Relaxed crystal structures

CaLaAl (P63/mmc), relaxed in r2SCAN:
{"group": "P6_3/mmc", "cell": {"a": 5.475, "c": 6.985}, "sites": [["Ca", "2a", 0, 0, 0], ["La", "2c", "1/3", "2/3", 0.25], ["Al", "2d", "1/3", "2/3", 0.75]]}

SrAcIn (P63/mmc), relaxed in r2SCAN:
{"group": "P6_3/mmc", "cell": {"a": 5.873, "c": 7.524}, "sites": [["Sr", "2a", 0, 0, 0], ["Ac", "2c", "1/3", "2/3", 0.25], ["In", "2d", "1/3", "2/3", 0.75]]}

SrAcAl (P63/mmc), relaxed in r2SCAN:
{"group": "P6_3/mmc", "cell": {"a": 5.755, "c": 7.417}, "sites": [["Sr", "2a", 0, 0, 0], ["Ac", "2c", "1/3", "2/3", 0.25], ["Al", "2d", "1/3", "2/3", 0.75]]}

CaAcIn (P63/mmc), relaxed in r2SCAN:
{"group": "P6_3/mmc", "cell": {"a": 5.779, "c": 7.267}, "sites": [["Ca", "2a", 0, 0, 0], ["Ac", "2c", "1/3", "2/3", 0.25], ["In", "2d", "1/3", "2/3", 0.75]]}

CaAcIn (P63/mmc), relaxed in PBEsol:
{"group": "P6_3/mmc", "cell": {"a": 5.702, "c": 7.121}, "sites": [["Ca", "2a", 0, 0, 0], ["Ac", "2c", "1/3", "2/3", 0.25], ["In", "2d", "1/3", "2/3", 0.75]]}

SrLaAl (P63/mmc), relaxed in r2SCAN:
{"group": "P6_3/mmc", "cell": {"a": 5.583, "c": 7.282}, "sites": [["Sr", "2a", 0, 0, 0], ["La", "2c", "1/3", "2/3", 0.25], ["Al", "2d", "1/3", "2/3", 0.75]]}

CaAcAl (P63/mmc), relaxed in r2SCAN:
{"group": "P6_3/mmc", "cell": {"a": 5.654, "c": 7.148}, "sites": [["Ca", "2a", 0, 0, 0], ["Ac", "2c", "1/3", "2/3", 0.25], ["Al", "2d", "1/3", "2/3", 0.75]]}

CaLaIn (P63/mmc), relaxed in r2SCAN:
{"group": "P6_3/mmc", "cell": {"a": 5.603, "c": 7.108}, "sites": [["Ca", "2a", 0, 0, 0], ["La", "2c", "1/3", "2/3", 0.25], ["In", "2d", "1/3", "2/3", 0.75]]}

SrLaIn (P63/mmc), relaxed in r2SCAN:
{"group": "P6_3/mmc", "cell": {"a": 5.703, "c": 7.395}, "sites": [["Sr", "2a", 0, 0, 0], ["La", "2c", "1/3", "2/3", 0.25], ["In", "2d", "1/3", "2/3", 0.75]]}
